Relaxed surfaces of ZrTh3Na8Te12 (C2)

Miller indices refer to the conventional cell with roughly a = 8.9 Å, b = 27.2 Å, c = 7.8 Å, beta = 125.4°. A slab's termination, or an adsorbate's site, needn't be the most stable one. Unless it was free, the lattice is the bulk crystal's, which may come from another functional.

A (001) slab (16 Na, 24 Te, 6 Th and 2 Zr atoms), relaxed in r2SCAN with the first 24 atoms held:
48
Lattice="9.0651 0 0 -4.5326 13.5495 0 0 0 25.5516" pbc="T T F"
Te -2.248 7.687 11.19
Te -2.382 12.55 11.188
Th -0.102 1.197 11.262
Na 4.43 1.278 11.262
Te 1.966 3.534 11.264
Te 6.895 3.534 11.261
Na 4.43 5.582 11.262
Zr -0.102 5.673 11.262
Te 2.044 7.687 11.334
Na -0.102 10.147 11.262
Na 4.43 10.159 11.262
Te 2.178 12.55 11.337
Te -0.154 5.703 14.214
Te -0.167 1.066 14.397
Te 4.393 1.066 14.532
Na 2.113 3.407 14.465
Na 6.646 3.399 14.465
Th 2.113 7.818 14.465
Na -2.419 7.938 14.465
Te -0.034 10.134 14.479
Te 4.261 10.134 14.45
Na -2.419 12.353 14.465
Th 2.113 12.436 14.465
Te 4.38 5.703 14.715
Te 4.413 1.012 7.833
Te 4.537 5.746 7.792
Te -0.231 10.099 7.86
Te 4.651 10.178 7.921
Te -0.013 1.026 8.116
Na 2.335 3.406 8.082
Na 6.612 3.354 8.077
Na 2.271 7.92 8.124
Na 2.146 12.377 8.106
Th -2.39 7.8 8.198
Th -2.24 12.481 8.178
Te -0.085 5.72 8.326
Zr 4.449 5.695 17.466
Na -0.118 1.244 17.647
Th 4.226 1.151 17.561
Na -0.277 5.584 17.6
Te 2.217 7.613 17.586
Te 2.025 12.597 17.598
Na -0.342 10.161 17.669
Na 4.43 10.162 17.669
Te 6.329 3.481 17.868
Te 2.324 3.577 17.889
Te -2.404 12.571 17.9
Te 6.373 7.623 17.957

A (10-1) slab (24 Na, 36 Te, 9 Th and 3 Zr atoms), relaxed in r2SCAN with the first 36 atoms held:
72
Lattice="7.7875 0 0 0 27.099 0 0 0 26.7487" pbc="T T F"
Te 3.757 23.565 11.347
Te 7.683 16.965 11.421
Te 3.859 19.412 11.371
Te 0.18 21.396 11.369
Te 3.799 1 11.542
Te 7.698 12.484 11.538
Te 3.937 14.549 11.48
Te 0.038 26.033 11.484
Te 0.053 3.415 11.6
Te 3.877 5.862 11.65
Te 7.556 7.846 11.652
Te 3.979 10.015 11.674
Th 1.264 1.113 13.374
Na 5.157 3.402 13.374
Th 1.264 5.731 13.374
Zr 5.157 7.876 13.374
Na 1.264 10.143 13.374
Th 5.157 12.353 13.374
Na 1.264 14.746 13.374
Na 5.157 16.94 13.374
Na 1.264 19.161 13.374
Na 5.157 21.517 13.374
Na 1.264 23.7 13.374
Na 5.157 25.821 13.374
Te 2.474 3.415 15.149
Te 6.438 5.862 15.098
Te 2.759 7.846 15.096
Te 6.336 10.015 15.074
Te 6.516 1 15.207
Te 2.616 12.484 15.211
Te 6.377 14.549 15.269
Te 2.632 16.965 15.328
Te 2.489 26.033 15.265
Te 6.456 19.412 15.378
Te 2.347 21.396 15.38
Te 6.558 23.565 15.402
Te 3.584 0.569 7.574
Te 7.421 12.821 7.596
Te 1.195 19.492 7.83
Te 5.24 16.916 7.859
Te 4.854 21.376 7.86
Te 1.344 23.576 7.896
Na 2.127 12.941 9.404
Na 6.021 0.577 9.451
Na 2.418 2.617 9.461
Na 6.355 10.737 9.539
Na 2.612 17.32 9.546
Th 6.402 19.35 9.533
Zr 2.498 21.352 9.464
Th 6.408 14.839 9.632
Na 6.488 23.405 9.581
Th 2.515 25.685 9.624
Na 6.382 5.491 10.089
Na 2.378 8.08 10.154
Na 0.149 8.08 16.595
Na 3.933 5.491 16.659
Th 3.907 14.839 17.117
Th 0.012 25.685 17.125
Na 3.96 10.737 17.21
Na 7.702 17.32 17.203
Th 3.913 19.35 17.216
Na 3.826 23.405 17.167
Na 4.293 0.577 17.298
Na 0.109 2.617 17.288
Na 0.4 12.941 17.345
Zr 0.029 21.352 17.285
Te 5.075 16.916 18.89
Te 1.332 19.492 18.919
Te 5.461 21.376 18.888
Te 1.183 23.576 18.853
Te 6.731 0.569 19.175
Te 2.893 12.821 19.153

A (001) slab (32 Na, 48 Te, 12 Th and 4 Zr atoms), relaxed in r2SCAN with the first 24 atoms held:
96
Lattice="14.2875 0 0 5.7516 17.1938 0 0 0 28.4289" pbc="T T F"
Te 8.333 6.934 14.214
Te 11.209 15.53 14.214
Te 3.939 8.417 14.397
Te 6.815 17.014 14.397
Na 3.991 1.216 14.465
Te 11.135 1.341 14.45
Th 13.999 2.648 14.465
Te 2.493 4.092 14.532
Th 9.62 4.113 14.465
Te 12.498 5.415 14.479
Na 5.436 5.512 14.465
Na 15.358 6.973 14.465
Na 11.172 8.373 14.465
Na 6.867 9.813 14.465
Te 14.011 9.938 14.45
Th 16.875 11.245 14.465
Te 5.369 12.689 14.532
Th 12.496 12.71 14.465
Te 15.373 14.011 14.479
Na 8.312 14.109 14.465
Na 18.234 15.569 14.465
Na 14.048 16.97 14.465
Te 6.895 2.634 14.715
Te 9.771 11.231 14.715
Te 2.6 4.181 7.724
Te 9.761 10.999 7.698
Te 5.285 12.76 7.749
Te 10.793 0.928 7.786
Te 12.642 5.611 7.834
Te 13.927 9.552 7.922
Na 8.253 13.871 8.034
Te 15.457 13.962 7.997
Na 3.618 1.236 8.102
Na 14.08 2.738 8.148
Na 5.324 5.682 8.136
Te 3.889 8.382 8.101
Na 6.862 9.843 8.054
Te 6.661 16.946 8.086
Na 16.854 11.156 8.18
Na 12.421 12.498 8.188
Te 11.129 15.679 8.164
Na 10.021 4.078 8.315
Te 8.346 6.76 8.259
Th 15.483 6.836 8.259
Th 11.041 8.341 8.305
Th 18.314 15.408 8.273
Th 14.009 16.509 8.444
Na 2.681 4.005 11.039
Na 9.716 11.213 11.041
Na 5.561 12.585 11.044
Te 4.099 1.065 11.195
Na 11.098 1.254 11.23
Na 12.52 5.439 11.232
Te 5.57 5.53 11.243
Te 15.558 6.909 11.249
Te 6.982 9.612 11.231
Na 13.961 9.855 11.221
Te 8.417 14.137 11.197
Te 18.405 15.532 11.249
Te 14.108 2.551 11.331
Te 9.48 4.171 11.345
Zr 8.144 6.909 11.266
Te 10.92 8.236 11.276
Th 4.189 8.328 11.28
Te 17.007 11.132 11.347
Te 12.379 12.873 11.311
Na 15.398 13.948 11.341
Zr 10.967 15.52 11.303
Th 7.066 16.922 11.278
Te 13.773 16.888 11.325
Na 6.772 2.636 11.549
Zr 6.865 2.574 17.47
Te 12.345 12.761 17.547
Te 14.187 2.644 17.602
Te 9.392 4.082 17.586
Th 2.629 4.215 17.556
Na 8.177 7.07 17.586
Na 4.091 8.318 17.642
Te 17.023 11.263 17.609
Zr 9.696 11.386 17.605
Th 5.457 12.781 17.551
Na 11.16 15.708 17.589
Na 11.107 1.146 17.662
Na 12.704 5.506 17.69
Na 14.025 9.8 17.682
Te 7.011 10.091 17.704
Na 15.464 14.274 17.668
Na 6.942 16.913 17.656
Te 4.171 1.483 17.858
Te 5.525 5.253 17.902
Te 15.555 6.875 17.901
Te 10.993 8.614 17.854
Te 18.424 15.469 17.885
Te 8.086 0.149 17.966
Te 8.363 13.92 17.956
Te 10.44 10.144 20.061

A (26-1) slab (32 Na, 48 Te, 12 Th and 4 Zr atoms), relaxed in r2SCAN with the first 48 atoms held:
96
Lattice="12.8105 0 0 -0.2168 19.1948 0 0 0 25.6981" pbc="T T F"
Te 6.44 10.26 11.009
Te 9.692 13.592 11.143
Te 3.487 0.697 11.191
Te 9.757 0.676 11.212
Te 0.176 4.174 11.211
Na 6.55 7.085 11.202
Te 0.182 10.092 11.177
Th 3.311 10.268 11.186
Na 0.072 13.526 11.244
Na 6.478 13.517 11.236
Na 3.239 16.679 11.199
Th 6.622 0.779 11.294
Na 3.383 3.939 11.255
Na 9.789 3.944 11.26
Zr 0.145 7.149 11.266
Te 3.097 7.167 11.29
Te 10.002 7.174 11.284
Na 9.716 10.353 11.271
Te 3.263 13.424 11.311
Th 9.644 16.738 11.258
Te -0.038 16.808 11.349
Te 6.516 16.829 11.327
Na 0.217 0.836 11.352
Te 6.591 3.894 11.49
Te 0.107 7.05 14.208
Te 3.359 10.382 14.342
Te 6.653 0.964 14.41
Na 0.217 3.875 14.401
Te 6.66 6.882 14.376
Th 9.789 7.058 14.385
Na 0.145 10.307 14.435
Na 6.55 10.315 14.443
Na 9.716 13.469 14.398
Te 3.208 16.661 14.411
Te 9.747 16.682 14.39
Na 3.456 0.734 14.459
Na 9.861 0.729 14.454
Zr 6.622 3.939 14.465
Te 3.669 3.963 14.483
Te 9.575 3.957 14.49
Na 3.383 7.143 14.47
Te 9.74 10.214 14.51
Th 3.311 13.528 14.457
Te 0.183 13.619 14.526
Te 6.439 13.597 14.548
Th 0.072 16.764 14.493
Na 6.478 16.821 14.551
Te 0.258 0.684 14.689
Te 3.191 3.795 7.746
Te 6.601 13.125 7.683
Te 9.899 3.925 7.85
Te 6.555 7.455 7.802
Te -0.122 13.413 7.801
Te 3.184 16.869 7.827
Te 0.253 0.84 8.011
Na 9.778 0.772 8.042
Na 0.063 10.318 8.035
Te 9.458 10.332 7.961
Na 3.163 13.63 8.011
Na 6.659 4.153 8.11
Na 3.426 7.13 8.1
Na 9.697 7.082 8.07
Te 3.61 10.398 8.079
Th 9.69 13.417 8.112
Na 0.038 16.598 8.083
Te 9.555 16.563 8.106
Na 6.313 16.688 8.123
Th 3.358 0.669 8.173
Te 6.465 0.874 8.155
Th 0.071 3.963 8.213
Te 0.165 7.071 8.302
Zr 6.536 10.211 8.258
Te 6.543 3.81 17.391
Zr 0.206 0.807 17.451
Th 3.407 3.954 17.481
Na 0.245 7.199 17.541
Th 9.865 10.349 17.534
Na 7.018 0.606 17.614
Te 0.313 3.741 17.632
Na 9.881 3.912 17.634
Na 6.511 7.149 17.56
Te 9.776 7.225 17.552
Na 3.286 10.167 17.637
Te 3.476 13.462 17.598
Th 6.583 13.639 17.562
Na 3.402 16.838 17.628
Te 0.158 17.056 17.609
Na 0.163 13.526 17.69
Na 9.739 16.843 17.66
Te 3.375 6.955 17.839
Te 0.034 10.373 17.841
Te 9.689 13.467 17.761
Te 6.575 16.641 17.882
Te 10.29 0.812 17.981
Te 6.748 10.513 17.966
Te 3.086 0.896 18.063

A (130) slab (16 Na, 24 Te, 6 Th and 2 Zr atoms), relaxed in r2SCAN with the first 18 atoms held:
48
Lattice="7.9055 0 0 -0.0663 17.4625 0 0 0 27.0362" pbc="T T F"
Th 1.362 1.434 12.032
Na 6.61 7.269 12.043
Te 5.328 10.214 12.006
Te 0.091 4.323 12.149
Na 3.953 13.151 12.093
Te 2.422 16.004 12.236
Te 6.772 0.139 13.416
Na 5.315 3.25 13.508
Te 1.211 12.198 13.479
Zr 0 14.916 13.528
Te 3.934 6.228 13.635
Na 2.657 9.189 13.604
Te 2.632 2.138 14.836
Th 1.362 5.017 14.945
Te -0.013 7.834 14.934
Na 6.61 10.84 14.947
Te 5.484 13.873 14.857
Na 3.953 16.673 14.957
Te 6.471 10.938 7.89
Na 7.568 8.087 8.074
Na 5.188 13.627 8.278
Te 5.012 6.8 8.924
Te 2.515 12.427 9.026
Te 0.108 0.931 9.239
Th 4.07 9.625 9.363
Na 6.401 3.562 9.505
Na 1.153 15.614 9.465
Te 1.371 8.625 10.572
Te 3.866 2.545 10.719
Th 0.049 11.502 10.678
Na 5.393 17.436 10.661
Na 2.818 5.415 10.797
Te 6.618 14.307 10.878
Te 1.172 15.346 16.17
Na 7.84 0.881 16.289
Te 4.029 9.712 16.327
Na 2.819 12.691 16.442
Te 6.75 4.008 16.502
Th 5.304 6.731 16.462
Na 4.177 2.567 17.559
Th 6.502 14.441 17.624
Te 2.769 5.524 17.706
Te 0.145 11.548 17.721
Na 1.21 8.331 17.863
Te 5.329 17.122 17.945
Zr 5.659 10.448 18.446
Te 6.203 7.897 19.32
Te 4.451 12.758 19.372
